Relaxed structures: SrPtGa3

Films of SrPtGa3 with (100) faces were cut to different thicknesses. Each has the bulk's composition, and bare surfaces. Indices refer to the conventional cell of the ordered crystal (Cmcm). The in-plane lattice was held at the bulk's, and all atoms relaxed.

SrPtGa3 (Cmcm), relaxed in PBEsol:
{"group": "Cmcm", "cell": {"a": 6.298, "b": 10.391, "c": 6.027}, "sites": [["Ga", "4c", 0, 0.3432, 0.25], ["Ga", "8e", 0.2273, 0.5, 0], ["Pt", "4c", 0, 0.1057, 0.25], ["Sr", "4c", 0, 0.238, 0.75]]}

The (100) surface of SrPtGa3 (Cmcm), 6.3 Å film, relaxed in r2SCAN:
20
Lattice="10.4369 0 0 0 6.0707 0 0 0 19.0125" pbc="T T F"
Ga 0 0 6.296
Ga 0 3.035 6.296
Ga 8.658 1.518 7.435
Ga 1.779 4.553 7.435
Sr 3.032 1.518 7.92
Sr 7.405 4.553 7.92
Pt 6.445 1.518 8.503
Pt 3.991 4.553 8.503
Ga 0 0 8.964
Ga 0 3.035 8.964
Ga 5.218 0 10.048
Ga 5.218 3.035 10.048
Pt 1.227 1.518 10.51
Pt 9.21 4.553 10.51
Sr 8.251 1.518 11.092
Sr 2.186 4.553 11.092
Ga 3.44 1.518 11.577
Ga 6.997 4.553 11.577
Ga 5.218 0 12.717
Ga 5.218 3.035 12.717

The (100) surface of SrPtGa3 (Cmcm), 6.3 Å film, relaxed in PBEsol:
20
Lattice="10.3905 0 0 0 6.0274 0 0 0 19.0125" pbc="T T F"
Ga 0 0 6.283
Ga 0 3.014 6.283
Ga 8.6 1.507 7.437
Ga 1.791 4.521 7.437
Sr 3.015 1.507 7.974
Sr 7.375 4.521 7.974
Pt 6.392 1.507 8.5
Pt 3.998 4.521 8.5
Ga 0 0 8.94
Ga 0 3.014 8.94
Ga 5.195 0 10.072
Ga 5.195 3.014 10.072
Pt 1.197 1.507 10.513
Pt 9.193 4.521 10.513
Sr 8.21 1.507 11.039
Sr 2.18 4.521 11.039
Ga 3.405 1.507 11.575
Ga 6.986 4.521 11.575
Ga 5.195 0 12.729
Ga 5.195 3.014 12.729

The (100) surface of SrPtGa3 (Cmcm), 9.4 Å film, relaxed in r2SCAN:
30
Lattice="10.4369 0 0 0 6.0707 0 0 0 22.1614" pbc="T T F"
Ga 0 0 6.472
Ga 0 3.035 6.472
Ga 8.806 1.518 7.664
Ga 1.631 4.553 7.664
Sr 2.924 1.518 7.756
Sr 7.513 4.553 7.756
Pt 6.461 1.518 8.269
Pt 3.976 4.553 8.269
Ga 0 0 9.274
Ga 0 3.035 9.274
Ga 5.218 0 9.738
Ga 5.218 3.035 9.738
Pt 1.018 1.518 11.081
Ga 3.47 1.518 11.081
Sr 8.033 1.518 11.081
Sr 2.404 4.553 11.081
Ga 6.967 4.553 11.081
Pt 9.419 4.553 11.081
Ga 5.218 0 12.424
Ga 5.218 3.035 12.424
Ga 0 0 12.887
Ga 0 3.035 12.887
Pt 6.461 1.518 13.892
Pt 3.976 4.553 13.892
Sr 2.924 1.518 14.405
Sr 7.513 4.553 14.405
Ga 8.806 1.518 14.497
Ga 1.631 4.553 14.497
Ga 0 0 15.689
Ga 0 3.035 15.689

The (100) surface of SrPtGa3 (Cmcm), 9.4 Å film, relaxed in PBEsol:
30
Lattice="10.3905 0 0 0 6.0274 0 0 0 22.1614" pbc="T T F"
Ga 0 0 6.472
Ga 0 3.014 6.472
Ga 8.753 1.507 7.687
Ga 1.637 4.521 7.687
Sr 2.911 1.507 7.793
Sr 7.479 4.521 7.793
Pt 6.411 1.507 8.263
Pt 3.98 4.521 8.263
Ga 0 0 9.272
Ga 0 3.014 9.272
Ga 5.195 0 9.753
Ga 5.195 3.014 9.753
Pt 0.998 1.507 11.081
Ga 3.44 1.507 11.081
Sr 7.995 1.507 11.081
Sr 2.395 4.521 11.081
Ga 6.95 4.521 11.081
Pt 9.392 4.521 11.081
Ga 5.195 0 12.409
Ga 5.195 3.014 12.409
Ga 0 0 12.889
Ga 0 3.014 12.889
Pt 6.411 1.507 13.898
Pt 3.98 4.521 13.898
Sr 2.911 1.507 14.368
Sr 7.479 4.521 14.368
Ga 8.753 1.507 14.475
Ga 1.637 4.521 14.475
Ga 0 0 15.689
Ga 0 3.014 15.689

The (100) surface of SrPtGa3 (Cmcm), 12.6 Å film, relaxed in r2SCAN:
40
Lattice="10.4369 0 0 0 6.0707 0 0 0 25.3102" pbc="T T F"
Ga 0 0 6.437
Ga 0 3.035 6.437
Ga 8.776 1.518 7.616
Ga 1.661 4.553 7.616
Sr 2.931 1.518 7.772
Sr 7.506 4.553 7.772
Pt 6.431 1.518 8.255
Pt 4.006 4.553 8.255
Ga 0 0 9.218
Ga 0 3.035 9.218
Ga 5.218 0 9.754
Ga 5.218 3.035 9.754
Pt 1.073 1.518 11
Sr 7.991 1.518 11.004
Sr 2.446 4.553 11.004
Pt 9.364 4.553 11
Ga 3.541 1.518 11.122
Ga 6.896 4.553 11.122
Ga 5.218 0 12.569
Ga 5.218 3.035 12.569
Ga 0 0 12.741
Ga 0 3.035 12.741
Ga 8.759 1.518 14.188
Ga 1.677 4.553 14.188
Sr 2.773 1.518 14.306
Pt 6.291 1.518 14.311
Pt 4.146 4.553 14.311
Sr 7.664 4.553 14.306
Ga 0 0 15.556
Ga 0 3.035 15.556
Ga 5.218 0 16.093
Ga 5.218 3.035 16.093
Pt 1.213 1.518 17.055
Pt 9.224 4.553 17.055
Sr 8.15 1.518 17.538
Sr 2.287 4.553 17.538
Ga 3.557 1.518 17.694
Ga 6.88 4.553 17.694
Ga 5.218 0 18.873
Ga 5.218 3.035 18.873

The (100) surface of SrPtGa3 (Cmcm), 12.6 Å film, relaxed in PBEsol:
40
Lattice="10.3905 0 0 0 6.0274 0 0 0 25.3102" pbc="T T F"
Ga 0 0 6.445
Ga 0 3.014 6.445
Ga 8.717 1.507 7.636
Ga 1.673 4.521 7.636
Sr 2.923 1.507 7.83
Sr 7.467 4.521 7.83
Pt 6.38 1.507 8.276
Pt 4.01 4.521 8.276
Ga 0 0 9.212
Ga 0 3.014 9.212
Ga 5.195 0 9.798
Ga 5.195 3.014 9.798
Pt 1.059 1.507 10.994
Sr 7.96 1.507 10.997
Sr 2.43 4.521 10.997
Pt 9.332 4.521 10.994
Ga 3.509 1.507 11.151
Ga 6.882 4.521 11.151
Ga 5.195 0 12.577
Ga 5.195 3.014 12.577
Ga 0 0 12.734
Ga 0 3.014 12.734
Ga 8.704 1.507 14.159
Ga 1.687 4.521 14.159
Sr 2.765 1.507 14.314
Pt 6.254 1.507 14.316
Pt 4.137 4.521 14.316
Sr 7.625 4.521 14.314
Ga 0 0 15.512
Ga 0 3.014 15.512
Ga 5.195 0 16.098
Ga 5.195 3.014 16.098
Pt 1.185 1.507 17.034
Pt 9.205 4.521 17.034
Sr 8.118 1.507 17.48
Sr 2.272 4.521 17.48
Ga 3.522 1.507 17.674
Ga 6.869 4.521 17.674
Ga 5.195 0 18.865
Ga 5.195 3.014 18.865
